Relaxed crystal structures

TiCF7 (I4/mmm), relaxed in r2SCAN+U+rVV10:
{"group": "I4/mmm", "cell": {"a": 5.689, "c": 13.582}, "sites": [["Ti", "2a", 0, 0, 0], ["Ti", "2b", 0, 0, 0.5], ["C", "4d", 0, 0.5, 0.25], ["F", "4e", 0, 0, 0.1345], ["F", "8h", 0.2633, 0.2633, 0], ["F", "16n", 0, 0.3123, 0.307]]}

TiCF7 (P-1), relaxed in r2SCAN+U+rVV10:
{"group": "P-1", "cell": {"a": 5.422, "b": 5.337, "c": 8.372, "alpha": 96.08, "beta": 89.6, "gamma": 88.91}, "sites": [["Ti", "1d", 0.5, 0, 0], ["Ti", "1c", 0, 0.5, 0], ["F", "2i", 0.2909, 0.2835, -0.0462], ["F", "2i", 0.7899, 0.2079, -0.005], ["F", "2i", 0.4637, 0.0949, 0.2084], ["F", "2i", 0.048, 0.4891, 0.2082], ["C", "2i", 0.1114, -0.019, 0.5549], ["F", "2i", 0.0319, -0.0116, 0.7074], ["F", "2i", 0.2716, 0.164, 0.5452], ["F", "2i", 0.2201, -0.2409, 0.5124]]}

TiF4 (P-421m), relaxed in r2SCAN+U+rVV10:
{"group": "P-42_1m", "cell": {"a": 4.624, "c": 5.717}, "sites": [["Ti", "2c", 0, 0.5, 0.1651], ["F", "4e", 0.2035, 0.7035, 0.3613], ["F", "4e", 0.215, 0.715, -0.1015]]}

TiCF7 (P21/c), relaxed in r2SCAN+U+rVV10:
{"group": "P2_1/c", "cell": {"a": 4.567, "b": 4.664, "c": 20.808, "beta": 100.35}, "sites": [["Ti", "4e", 0.7125, 0.5439, 0.2041], ["F", "4e", 0.8845, 0.7278, 0.1485], ["F", "4e", 0.4487, 0.358, 0.1488], ["F", "4e", 1.0037, 0.7427, 0.2784], ["F", "4e", 0.543, 0.3443, 0.2785], ["C", "4e", 0.0945, 0.0779, 0.0294], ["F", "4e", 0.2563, 0.283, 0.0082], ["F", "4e", 0.2761, -0.1091, 0.065], ["F", "4e", -0.0844, 0.1953, 0.0662]]}

TiF3 (C2/c), relaxed in r2SCAN+U+rVV10:
{"group": "C2/c", "cell": {"a": 8.556, "b": 5.123, "c": 5.452, "beta": 120.56}, "sites": [["Ti", "4c", 0.25, 0.25, 0], ["F", "4e", 0, 0.6182, 0.25], ["F", "8f", 0.1865, 0.0649, 0.2471]]}

TiCF7 (P2), relaxed in r2SCAN+U+rVV10:
{"group": "P2", "cell": {"a": 6.534, "b": 22.685, "c": 6.518, "beta": 90.01}, "sites": [["C", "1a", 0, 0, 0], ["C", "2e", 0.1144, 0.0395, 0.1579], ["C", "2e", 0.1585, -0.0394, -0.1149], ["F", "2e", -0.017, 0.062, 0.2929], ["F", "2e", 0.2097, 0.0842, 0.0651], ["F", "2e", 0.2541, 0.0082, 0.2599], ["F", "2e", 0.0829, -0.0586, -0.2927], ["F", "2e", 0.2092, -0.0862, -0.001], ["F", "2e", 0.3293, -0.0093, -0.1552], ["C", "1d", 0.5, 0.1408, 0.5], ["F", "2e", 0.6651, 0.1072, 0.4895], ["F", "2e", 0.5101, 0.1741, 0.6665], ["Ti", "1c", 0.5, 0.7766, 0], ["Ti", "1b", 0, 0.7755, 0.5], ["F", "2e", 0.4967, 0.8265, 0.2027], ["F", "2e", -0.0063, 0.8249, 0.7037], ["F", "2e", 0.4957, 0.709, 0.2143], ["F", "2e", -0.004, 0.7082, 0.7139], ["Ti", "1a", 0, 0.6928, 0], ["Ti", "1d", 0.5, 0.6928, 0.5], ["F", "2e", 0.2013, 0.6427, -0.0031], ["F", "2e", 0.7012, 0.6426, 0.4968], ["F", "2e", 0.215, 0.7601, -0.0043], ["F", "2e", 0.7146, 0.7599, 0.4951], ["C", "1c", 0.5, 0.5353, 0], ["C", "1b", 0, 0.5353, 0.5], ["F", "2e", 0.4982, 0.5687, 0.1667], ["F", "2e", -0.0018, 0.5687, 0.6668], ["F", "2e", 0.6663, 0.5019, 0.0019], ["F", "2e", 0.1663, 0.5019, 0.5019], ["Ti", "1a", 0, 0.3777, 0], ["Ti", "1d", 0.5, 0.3776, 0.5], ["F", "2e", 0.0031, 0.4277, 0.2019], ["F", "2e", 0.5031, 0.4276, 0.7019], ["F", "2e", 0.0045, 0.3104, 0.2142], ["F", "2e", 0.5039, 0.3102, 0.7143], ["Ti", "1c", 0.5, 0.2938, 0], ["Ti", "1b", 0, 0.2949, 0.5], ["F", "2e", 0.7023, 0.244, 0.0031], ["F", "2e", 0.2005, 0.2446, 0.5056], ["F", "2e", 0.7148, 0.3614, 0.004], ["F", "2e", 0.2145, 0.3619, 0.5038]]}

TiCF7 (P2), relaxed in r2SCAN+U+rVV10:
{"group": "P2", "cell": {"a": 6.536, "b": 22.419, "c": 6.51, "beta": 89.1}, "sites": [["C", "1a", 0, 0, 0], ["C", "2e", 0.1147, 0.04, 0.156], ["C", "2e", 0.1584, -0.0399, -0.1178], ["F", "2e", -0.0164, 0.0629, 0.2933], ["F", "2e", 0.2102, 0.0852, 0.0614], ["F", "2e", 0.2543, 0.0082, 0.256], ["F", "2e", 0.083, -0.0592, -0.2947], ["F", "2e", 0.2088, -0.0873, -0.0047], ["F", "2e", 0.3294, -0.0095, -0.1604], ["C", "1d", 0.5, 0.1419, 0.5], ["F", "2e", 0.665, 0.1078, 0.4874], ["F", "2e", 0.5097, 0.1758, 0.6659], ["C", "1c", 0.5, 0.2749, 0], ["C", "1b", 0, 0.2753, 0.5], ["F", "2e", 0.4935, 0.3087, 0.1669], ["F", "2e", -0.0138, 0.3091, 0.6665], ["F", "2e", 0.6658, 0.241, 0.0037], ["F", "2e", 0.1649, 0.2412, 0.5114], ["Ti", "1c", 0.5, 0.5189, 0], ["Ti", "1b", 0, 0.5189, 0.5], ["F", "2e", 0.4853, 0.5688, 0.2043], ["F", "2e", -0.0147, 0.5688, 0.7044], ["F", "2e", 0.4864, 0.4506, 0.2142], ["F", "2e", -0.0134, 0.4506, 0.7141], ["Ti", "1a", 0, 0.4346, 0], ["Ti", "1d", 0.5, 0.4346, 0.5], ["F", "2e", 0.2009, 0.3839, -0.013], ["F", "2e", 0.7009, 0.3839, 0.4857], ["F", "2e", 0.2154, 0.5025, -0.0138], ["F", "2e", 0.7154, 0.5025, 0.4863], ["Ti", "1c", 0.5, 0.7747, 0], ["Ti", "1b", 0, 0.7736, 0.5], ["F", "2e", 0.487, 0.8253, 0.2028], ["F", "2e", -0.0168, 0.8237, 0.7036], ["F", "2e", 0.4856, 0.7064, 0.2149], ["F", "2e", -0.0141, 0.7056, 0.7144], ["Ti", "1a", 0, 0.6898, 0], ["Ti", "1d", 0.5, 0.6898, 0.5], ["F", "2e", 0.2035, 0.6399, -0.0148], ["F", "2e", 0.7033, 0.6398, 0.4851], ["F", "2e", 0.2153, 0.758, -0.0138], ["F", "2e", 0.7149, 0.7578, 0.4853]]}

TiCF7 (P21), relaxed in r2SCAN+U+rVV10:
{"group": "P2_1", "cell": {"a": 4.661, "b": 4.564, "c": 40.444, "beta": 89.9}, "sites": [["C", "2a", 0.3761, 0.097, 0.0687], ["C", "2a", 0.2209, -0.0446, 0.039], ["F", "2a", 0.5807, 0.2771, 0.0579], ["F", "2a", 0.0166, -0.225, 0.0498], ["F", "2a", 0.4938, -0.1101, 0.0875], ["F", "2a", 0.1023, 0.1633, 0.0203], ["F", "2a", 0.1887, 0.249, 0.0868], ["F", "2a", 0.4077, -0.1955, 0.0208], ["C", "2a", 0.7196, 0.6926, 0.1763], ["C", "2a", 0.8754, 0.5512, 0.1465], ["F", "2a", 0.5145, 0.8719, 0.1656], ["F", "2a", 0.0804, 0.3718, 0.1573], ["F", "2a", 0.602, 0.484, 0.195], ["F", "2a", 0.9926, 0.7584, 0.1277], ["F", "2a", 0.9068, 0.8453, 0.1943], ["F", "2a", 0.6885, 0.3984, 0.1285], ["Ti", "2a", 0.253, 0.1685, 0.2648], ["F", "2a", 0.439, -0.0503, 0.2368], ["F", "2a", 0.0691, 0.3859, 0.2366], ["F", "2a", 0.4519, -0.0628, 0.3024], ["F", "2a", 0.0535, 0.3994, 0.3023], ["Ti", "2a", 0.7524, 0.6684, 0.3114], ["F", "2a", 0.9388, 0.8892, 0.3391], ["F", "2a", 0.5658, 0.4471, 0.3391], ["F", "2a", 0.952, 0.8987, 0.2736], ["F", "2a", 0.5542, 0.4378, 0.2736], ["Ti", "2a", 0.2514, 0.168, 0.406], ["F", "2a", 0.4382, -0.053, 0.3783], ["F", "2a", 0.0654, 0.389, 0.3783], ["F", "2a", 0.4499, -0.0632, 0.4437], ["F", "2a", 0.0517, 0.399, 0.4437], ["Ti", "2a", 0.7507, 0.668, 0.4527], ["F", "2a", 0.9367, 0.889, 0.4804], ["F", "2a", 0.5639, 0.447, 0.4804], ["F", "2a", 0.9503, 0.899, 0.415], ["F", "2a", 0.5521, 0.4368, 0.415]]}

TiCF7 (P1), relaxed in r2SCAN+U+rVV10:
{"group": "P1", "cell": {"a": 6.526, "b": 21.718, "c": 6.51, "alpha": 92.13, "beta": 88.6, "gamma": 89.27}, "sites": [["C", "1a", -0.06, 0, 0.02], ["C", "1a", 0.0072, 0.0549, 0.162], ["C", "1a", -0.193, 0.0244, -0.1552], ["C", "1a", 0.1348, -0.0336, -0.0752], ["C", "1a", -0.1892, -0.0455, 0.1482], ["F", "1a", -0.147, 0.0745, 0.2866], ["F", "1a", -0.0759, 0.0496, -0.2995], ["F", "1a", 0.069, 0.1022, 0.0528], ["F", "1a", -0.3264, 0.0673, -0.0815], ["F", "1a", 0.1617, 0.0373, 0.2784], ["F", "1a", -0.2975, -0.0214, -0.2432], ["F", "1a", 0.0914, -0.065, -0.2479], ["F", "1a", -0.1091, -0.0528, 0.3323], ["F", "1a", 0.2125, -0.073, 0.0561], ["F", "1a", -0.1958, -0.1006, 0.0506], ["F", "1a", 0.2794, 0.007, -0.1205], ["F", "1a", -0.3814, -0.0248, 0.1773], ["C", "1a", 0.4445, 0.1188, 0.511], ["F", "1a", 0.504, 0.0604, 0.5167], ["F", "1a", 0.2627, 0.1255, 0.6042], ["F", "1a", 0.5787, 0.1542, 0.6062], ["F", "1a", 0.4335, 0.1347, 0.3171], ["C", "1a", 0.5082, 0.2498, -0.0209], ["C", "1a", 0.0392, 0.2535, 0.444], ["F", "1a", 0.4917, 0.2887, 0.1406], ["F", "1a", 0.522, 0.281, -0.1917], ["F", "1a", -0.0373, 0.2806, 0.6151], ["F", "1a", 0.0091, 0.2892, 0.2864], ["F", "1a", 0.6743, 0.215, -0.0045], ["F", "1a", 0.3438, 0.2146, -0.0271], ["F", "1a", 0.2381, 0.2437, 0.4637], ["F", "1a", -0.053, 0.2003, 0.4099], ["Ti", "1a", 0.4885, 0.5064, -0.0096], ["Ti", "1a", -0.0121, 0.5064, 0.4899], ["F", "1a", 0.467, 0.558, 0.2011], ["F", "1a", 0.5048, 0.5581, 0.7929], ["F", "1a", 0.9659, 0.5581, 0.7004], ["F", "1a", 0.0036, 0.558, 0.2919], ["F", "1a", 0.474, 0.4359, 0.196], ["F", "1a", 0.5081, 0.4361, 0.7674], ["F", "1a", 0.9744, 0.4361, 0.6956], ["F", "1a", 0.008, 0.4358, 0.2665], ["Ti", "1a", -0.007, 0.4191, -0.0212], ["Ti", "1a", 0.4913, 0.4197, 0.4798], ["F", "1a", 0.1965, 0.3667, 0.9531], ["F", "1a", 0.794, 0.3667, -0.0114], ["F", "1a", 0.693, 0.3668, 0.4563], ["F", "1a", 0.289, 0.3685, 0.4934], ["F", "1a", 0.2044, 0.4894, 0.9709], ["F", "1a", 0.7736, 0.4893, 0.0053], ["F", "1a", 0.7038, 0.4894, 0.4708], ["F", "1a", 0.2733, 0.4901, 0.505], ["Ti", "1a", 0.4755, 0.7707, 0.0229], ["Ti", "1a", -0.0242, 0.7692, 0.5226], ["F", "1a", 0.4565, 0.8229, 0.2321], ["F", "1a", 0.4883, 0.8231, 0.8272], ["F", "1a", 0.9512, 0.8203, 0.7338], ["F", "1a", -0.0042, 0.8218, 0.3284], ["F", "1a", 0.461, 0.7001, 0.2292], ["F", "1a", 0.4967, 0.7002, 0.7989], ["F", "1a", 0.9616, 0.6989, 0.7284], ["F", "1a", -0.0039, 0.6993, 0.2992], ["Ti", "1a", -0.0204, 0.6829, 0.0117], ["Ti", "1a", 0.4797, 0.6829, 0.5119], ["F", "1a", 0.1856, 0.6313, 0.9868], ["F", "1a", 0.7781, 0.6313, 0.0249], ["F", "1a", 0.6856, 0.6312, 0.4864], ["F", "1a", 0.2786, 0.6312, 0.5246], ["F", "1a", 0.1915, 0.7534, 1.004], ["F", "1a", 0.761, 0.7534, 0.0377], ["F", "1a", 0.6913, 0.7532, 0.5021], ["F", "1a", 0.2617, 0.7531, 0.5389]]}

TiCF7 (P21), relaxed in r2SCAN+U+rVV10:
{"group": "P2_1", "cell": {"a": 4.565, "b": 4.662, "c": 20.321, "beta": 92.42}, "sites": [["Ti", "2a", 0.2144, 0.0002, 0.3129], ["Ti", "2a", 0.268, 0.0001, 0.5943], ["C", "2a", 0.2126, 0.8796, 0.9226], ["C", "2a", 0.3428, 0.0349, 0.8632], ["F", "2a", -0.0135, 0.1844, 0.2568], ["F", "2a", -0.0023, 0.1993, 0.3878], ["F", "2a", 0.0293, 0.6743, 0.9011], ["F", "2a", 0.0364, 0.1863, 0.5391], ["F", "2a", 0.0516, 0.1989, 0.6694], ["F", "2a", 0.0664, 0.0667, 0.9584], ["F", "2a", 0.1272, 0.1521, 0.8261], ["F", "2a", 0.4227, 0.8147, 0.2572], ["F", "2a", 0.4269, 0.7628, 0.9601], ["F", "2a", 0.4599, 0.8007, 0.3879], ["F", "2a", 0.4784, 0.8133, 0.5391], ["F", "2a", 0.474, 0.7403, 0.1154], ["F", "2a", 0.4888, 0.8475, 0.8275], ["F", "2a", 0.5124, 0.801, 0.6695]]}
